Relaxed structures: F-43m LuNiSb(110) on P63/mmc MoTe2(0001)

4 cells of LuNiSb(110) on 10 of MoTe2(0001), with [001] along [1-100]; the film is strained by +1.1% and −0.9% in the plane and +0.0% along its normal. The learned potential PET-MAD placed the film on the substrate, for up to three pairs of terminations. DFT then relaxed up to 6 Å on each side of the interface, with the rest of the substrate held and the rest of the film rigid, and the same atoms of each slab alone.

The interface (44 Lu, 40 Mo, 44 Ni, 44 Sb and 80 Te atoms), relaxed in r2SCAN+rVV10:
252
Lattice="0 6.1415 0 -17.7291 0 0 0 0 64" pbc="T T F"
Te -15.961 1.024 7.209
Te -12.415 1.024 7.209
Te -8.87 1.024 7.209
Te -5.324 1.024 7.209
Te -1.778 1.024 7.209
Te -14.188 4.094 7.209
Te -10.642 4.094 7.209
Te -7.097 4.094 7.209
Te -3.551 4.094 7.209
Te -0.005 4.094 7.209
Mo -14.19 2.048 8.998
Mo -10.644 2.048 8.998
Mo -7.099 2.048 8.998
Mo -3.553 2.048 8.998
Mo -0.007 2.048 8.998
Mo -15.963 5.119 8.998
Mo -12.417 5.119 8.998
Mo -8.871 5.119 8.998
Mo -5.326 5.119 8.998
Mo -1.78 5.119 8.998
Te -15.962 1.024 10.792
Te -12.416 1.024 10.792
Te -8.87 1.024 10.792
Te -5.325 1.024 10.792
Te -1.779 1.024 10.792
Te -14.189 4.094 10.792
Te -10.643 4.094 10.792
Te -7.098 4.094 10.792
Te -3.552 4.094 10.792
Te -0.006 4.094 10.792
Te -14.183 2.047 14.27
Te -10.637 2.047 14.27
Te -7.092 2.047 14.27
Te -3.546 2.047 14.27
Te 0 2.047 14.27
Te -15.956 5.118 14.27
Te -12.41 5.118 14.27
Te -8.865 5.118 14.27
Te -5.319 5.118 14.27
Te -1.773 5.118 14.27
Mo -15.956 1.024 16.065
Mo -12.41 1.024 16.065
Mo -8.865 1.024 16.065
Mo -5.319 1.024 16.065
Mo -1.773 1.024 16.065
Mo -14.183 4.094 16.065
Mo -10.637 4.094 16.065
Mo -7.092 4.094 16.065
Mo -3.546 4.094 16.065
Mo 0 4.094 16.065
Te -14.183 2.047 17.861
Te -10.637 2.047 17.861
Te -7.092 2.047 17.861
Te -3.546 2.047 17.861
Te 0 2.047 17.861
Te -15.956 5.118 17.861
Te -12.41 5.118 17.861
Te -8.865 5.118 17.861
Te -5.319 5.118 17.861
Te -1.773 5.118 17.861
Te -15.956 1.024 21.39
Te -12.41 1.024 21.39
Te -8.865 1.024 21.39
Te -5.319 1.024 21.39
Te -1.773 1.024 21.39
Te -14.183 4.094 21.39
Te -10.637 4.094 21.39
Te -7.092 4.094 21.39
Te -3.546 4.094 21.39
Te 0 4.094 21.39
Mo -14.183 2.047 23.185
Mo -10.637 2.047 23.185
Mo -7.092 2.047 23.185
Mo -3.546 2.047 23.185
Mo 0 2.047 23.185
Mo -15.956 5.118 23.185
Mo -12.41 5.118 23.185
Mo -8.865 5.118 23.185
Mo -5.319 5.118 23.185
Mo -1.773 5.118 23.185
Te -15.956 1.024 24.98
Te -12.41 1.024 24.98
Te -8.865 1.024 24.98
Te -5.319 1.024 24.98
Te -1.773 1.024 24.98
Te -14.183 4.094 24.98
Te -10.637 4.094 24.98
Te -7.092 4.094 24.98
Te -3.546 4.094 24.98
Te 0 4.094 24.98
Te -8.893 5.165 28.436
Te -5.316 5.18 28.358
Te -1.739 5.165 28.436
Te -17.695 2.032 28.485
Te -14.18 1.977 28.503
Te -10.667 2.032 28.484
Te -7.116 2.09 28.468
Te -3.516 2.09 28.466
Te -15.94 5.161 28.597
Te -12.42 5.161 28.596
Mo -5.314 1.018 30.217
Mo -7.06 4.22 30.192
Mo -3.572 4.217 30.192
Mo -8.895 1.044 30.283
Mo -1.739 1.045 30.282
Mo -14.179 3.931 30.288
Mo -10.552 4.035 30.257
Mo -0.079 4.037 30.257
Mo -15.966 1.157 30.405
Mo -12.395 1.157 30.405
Te -7.05 2.148 31.938
Te -3.582 2.148 31.939
Te -15.963 5.066 31.997
Te -12.396 5.066 31.996
Te -8.846 5.122 32.053
Te -1.786 5.122 32.053
Te -5.316 5.164 32.073
Te -10.501 2.119 32.209
Te -0.132 2.119 32.209
Te -14.181 2.105 32.282
Lu -16.367 3.724 34.735
Lu -12.001 3.724 34.735
Lu -7.557 3.706 34.659
Lu -3.082 3.707 34.659
Ni -14.184 2.087 34.802
Ni -9.812 2.095 34.758
Ni -0.827 2.095 34.759
Sb -7.539 0.634 34.915
Sb -3.1 0.634 34.914
Sb -16.376 0.629 35.018
Sb -11.992 0.629 35.018
Ni -5.32 2.074 34.952
Sb -9.755 3.623 36.925
Sb -0.884 3.624 36.925
Sb -5.32 3.661 36.933
Lu -9.75 0.547 36.998
Lu -0.889 0.548 36.998
Lu -5.32 0.561 37.001
Sb -14.184 3.602 36.967
Ni -16.401 5.096 37.039
Ni -11.968 5.096 37.039
Ni -7.543 5.116 36.978
Ni -3.096 5.116 36.978
Lu -14.184 0.518 37.055
Lu -7.536 3.59 39.148
Lu -3.103 3.59 39.148
Sb -16.41 0.515 39.2
Sb -11.959 0.515 39.2
Sb -7.536 0.525 39.185
Sb -3.103 0.525 39.185
Ni -14.184 2.073 39.187
Ni -9.748 2.075 39.169
Ni -5.32 2.086 39.175
Ni -0.892 2.075 39.169
Lu -16.406 3.574 39.172
Lu -11.963 3.574 39.172
Lu -14.184 0.525 41.355
Lu -9.752 0.525 41.355
Lu -5.32 0.525 41.355
Lu -0.887 0.525 41.355
Sb -14.184 3.599 41.355
Sb -9.752 3.599 41.355
Sb -5.32 3.599 41.355
Sb -0.887 3.599 41.355
Ni -16.4 5.133 41.355
Ni -11.968 5.133 41.355
Ni -7.536 5.133 41.355
Ni -3.104 5.133 41.355
Sb -16.401 0.528 43.545
Sb -11.968 0.528 43.545
Sb -7.536 0.528 43.545
Sb -3.104 0.528 43.545
Ni -14.184 2.063 43.545
Ni -9.752 2.063 43.545
Ni -5.32 2.063 43.545
Ni -0.887 2.063 43.545
Lu -16.401 3.596 43.545
Lu -11.968 3.596 43.545
Lu -7.536 3.596 43.545
Lu -3.104 3.596 43.545
Lu -14.184 0.525 45.736
Lu -9.752 0.525 45.736
Lu -5.32 0.525 45.736
Lu -0.887 0.525 45.736
Sb -14.184 3.599 45.736
Sb -9.752 3.599 45.736
Sb -5.32 3.599 45.736
Sb -0.887 3.599 45.736
Ni -16.4 5.133 45.736
Ni -11.968 5.133 45.736
Ni -7.536 5.133 45.736
Ni -3.104 5.133 45.736
Sb -16.401 0.528 47.927
Sb -11.968 0.528 47.927
Sb -7.536 0.528 47.927
Sb -3.104 0.528 47.927
Ni -14.184 2.063 47.927
Ni -9.752 2.063 47.927
Ni -5.32 2.063 47.927
Ni -0.887 2.063 47.927
Lu -16.401 3.596 47.927
Lu -11.968 3.596 47.927
Lu -7.536 3.596 47.927
Lu -3.104 3.596 47.927
Lu -14.184 0.525 50.118
Lu -9.752 0.525 50.118
Lu -5.32 0.525 50.118
Lu -0.887 0.525 50.118
Sb -14.184 3.599 50.118
Sb -9.752 3.599 50.118
Sb -5.32 3.599 50.118
Sb -0.887 3.599 50.118
Ni -16.4 5.133 50.118
Ni -11.968 5.133 50.118
Ni -7.536 5.133 50.118
Ni -3.104 5.133 50.118
Sb -16.401 0.524 52.299
Sb -11.969 0.524 52.299
Sb -7.536 0.524 52.299
Sb -3.104 0.524 52.299
Ni -14.185 2.064 52.305
Ni -9.752 2.064 52.305
Ni -5.32 2.064 52.305
Ni -0.888 2.064 52.305
Lu -16.401 3.589 52.298
Lu -11.969 3.589 52.298
Lu -7.536 3.589 52.298
Lu -3.104 3.589 52.298
Lu -14.185 0.519 54.505
Lu -9.753 0.519 54.505
Lu -5.32 0.519 54.505
Lu -0.888 0.519 54.505
Sb -14.185 3.609 54.495
Sb -9.752 3.609 54.495
Sb -5.32 3.609 54.495
Sb -0.888 3.609 54.495
Ni -16.401 5.114 54.48
Ni -11.969 5.114 54.48
Ni -7.537 5.114 54.48
Ni -3.104 5.114 54.48
Ni -14.184 2.008 56.54
Ni -9.751 2.008 56.54
Ni -5.319 2.008 56.54
Ni -0.887 2.008 56.54
Lu -16.4 3.605 56.673
Lu -11.968 3.605 56.673
Lu -7.536 3.605 56.673
Lu -3.103 3.605 56.673
Sb -16.401 0.54 56.767
Sb -11.969 0.54 56.767
Sb -7.537 0.54 56.767
Sb -3.104 0.54 56.767

The strained slab of F-43m LuNiSb(110) alone (44 Lu, 44 Ni and 44 Sb atoms), relaxed in r2SCAN+rVV10:
132
Lattice="0 6.1415 0 -17.7291 0 0 0 0 35.84" pbc="T T F"
Sb -16.4 0.533 6.879
Sb -11.968 0.533 6.879
Sb -7.536 0.533 6.879
Sb -3.103 0.533 6.879
Lu -16.4 3.593 7.042
Lu -11.968 3.593 7.042
Lu -7.535 3.593 7.042
Lu -3.103 3.593 7.042
Ni -14.184 2.038 7.17
Ni -9.752 2.038 7.17
Ni -5.319 2.038 7.17
Ni -0.887 2.038 7.17
Lu -14.184 0.54 9.154
Lu -9.752 0.54 9.154
Lu -5.319 0.54 9.155
Lu -0.887 0.54 9.155
Sb -14.184 3.633 9.172
Sb -9.752 3.633 9.172
Sb -5.319 3.633 9.172
Sb -0.887 3.633 9.172
Ni -16.4 5.099 9.192
Ni -11.968 5.099 9.192
Ni -7.536 5.099 9.192
Ni -3.103 5.099 9.192
Sb -16.4 0.542 11.356
Sb -11.968 0.542 11.356
Sb -7.536 0.542 11.356
Sb -3.103 0.542 11.356
Ni -14.184 2.085 11.364
Ni -9.752 2.085 11.364
Ni -5.319 2.085 11.364
Ni -0.887 2.085 11.364
Lu -16.4 3.601 11.359
Lu -11.968 3.601 11.359
Lu -7.536 3.601 11.359
Lu -3.103 3.601 11.359
Lu -14.184 0.543 13.539
Lu -9.752 0.543 13.539
Lu -5.319 0.543 13.539
Lu -0.887 0.543 13.539
Sb -14.184 3.618 13.539
Sb -9.752 3.618 13.539
Sb -5.319 3.618 13.539
Sb -0.887 3.618 13.539
Ni -16.4 5.152 13.539
Ni -11.968 5.152 13.539
Ni -7.536 5.152 13.539
Ni -3.103 5.152 13.539
Sb -16.4 0.547 15.73
Sb -11.968 0.547 15.73
Sb -7.536 0.547 15.73
Sb -3.103 0.547 15.73
Ni -14.184 2.081 15.73
Ni -9.752 2.081 15.73
Ni -5.319 2.081 15.73
Ni -0.887 2.081 15.73
Lu -16.4 3.614 15.73
Lu -11.968 3.614 15.73
Lu -7.536 3.614 15.73
Lu -3.103 3.614 15.73
Lu -14.184 0.543 17.921
Lu -9.752 0.543 17.921
Lu -5.319 0.543 17.921
Lu -0.887 0.543 17.921
Sb -14.184 3.618 17.921
Sb -9.752 3.618 17.921
Sb -5.319 3.618 17.921
Sb -0.887 3.618 17.921
Ni -16.4 5.152 17.921
Ni -11.968 5.152 17.921
Ni -7.536 5.152 17.921
Ni -3.103 5.152 17.921
Sb -16.4 0.547 20.112
Sb -11.968 0.547 20.112
Sb -7.536 0.547 20.112
Sb -3.103 0.547 20.112
Ni -14.184 2.081 20.112
Ni -9.752 2.081 20.112
Ni -5.319 2.081 20.112
Ni -0.887 2.081 20.112
Lu -16.4 3.614 20.112
Lu -11.968 3.614 20.112
Lu -7.536 3.614 20.112
Lu -3.103 3.614 20.112
Lu -14.184 0.543 22.302
Lu -9.752 0.543 22.302
Lu -5.319 0.543 22.302
Lu -0.887 0.543 22.302
Sb -14.184 3.618 22.303
Sb -9.752 3.618 22.303
Sb -5.319 3.618 22.303
Sb -0.887 3.618 22.303
Ni -16.4 5.152 22.302
Ni -11.968 5.152 22.302
Ni -7.536 5.152 22.302
Ni -3.103 5.152 22.302
Sb -16.401 0.542 24.484
Sb -11.968 0.542 24.484
Sb -7.536 0.542 24.484
Sb -3.104 0.542 24.484
Ni -14.184 2.082 24.49
Ni -9.752 2.082 24.49
Ni -5.32 2.082 24.49
Ni -0.887 2.082 24.49
Lu -16.401 3.608 24.483
Lu -11.968 3.608 24.483
Lu -7.536 3.608 24.483
Lu -3.104 3.608 24.483
Lu -14.184 0.537 26.689
Lu -9.752 0.537 26.689
Lu -5.32 0.537 26.689
Lu -0.888 0.537 26.689
Sb -14.184 3.627 26.68
Sb -9.752 3.627 26.68
Sb -5.32 3.627 26.68
Sb -0.887 3.627 26.68
Ni -16.401 5.133 26.664
Ni -11.969 5.133 26.664
Ni -7.536 5.133 26.664
Ni -3.104 5.133 26.664
Ni -14.183 2.026 28.724
Ni -9.751 2.026 28.724
Ni -5.319 2.026 28.724
Ni -0.886 2.026 28.724
Lu -16.4 3.623 28.857
Lu -11.968 3.623 28.857
Lu -7.535 3.623 28.857
Lu -3.103 3.623 28.857
Sb -16.401 0.558 28.951
Sb -11.969 0.558 28.951
Sb -7.536 0.558 28.951
Sb -3.104 0.558 28.951
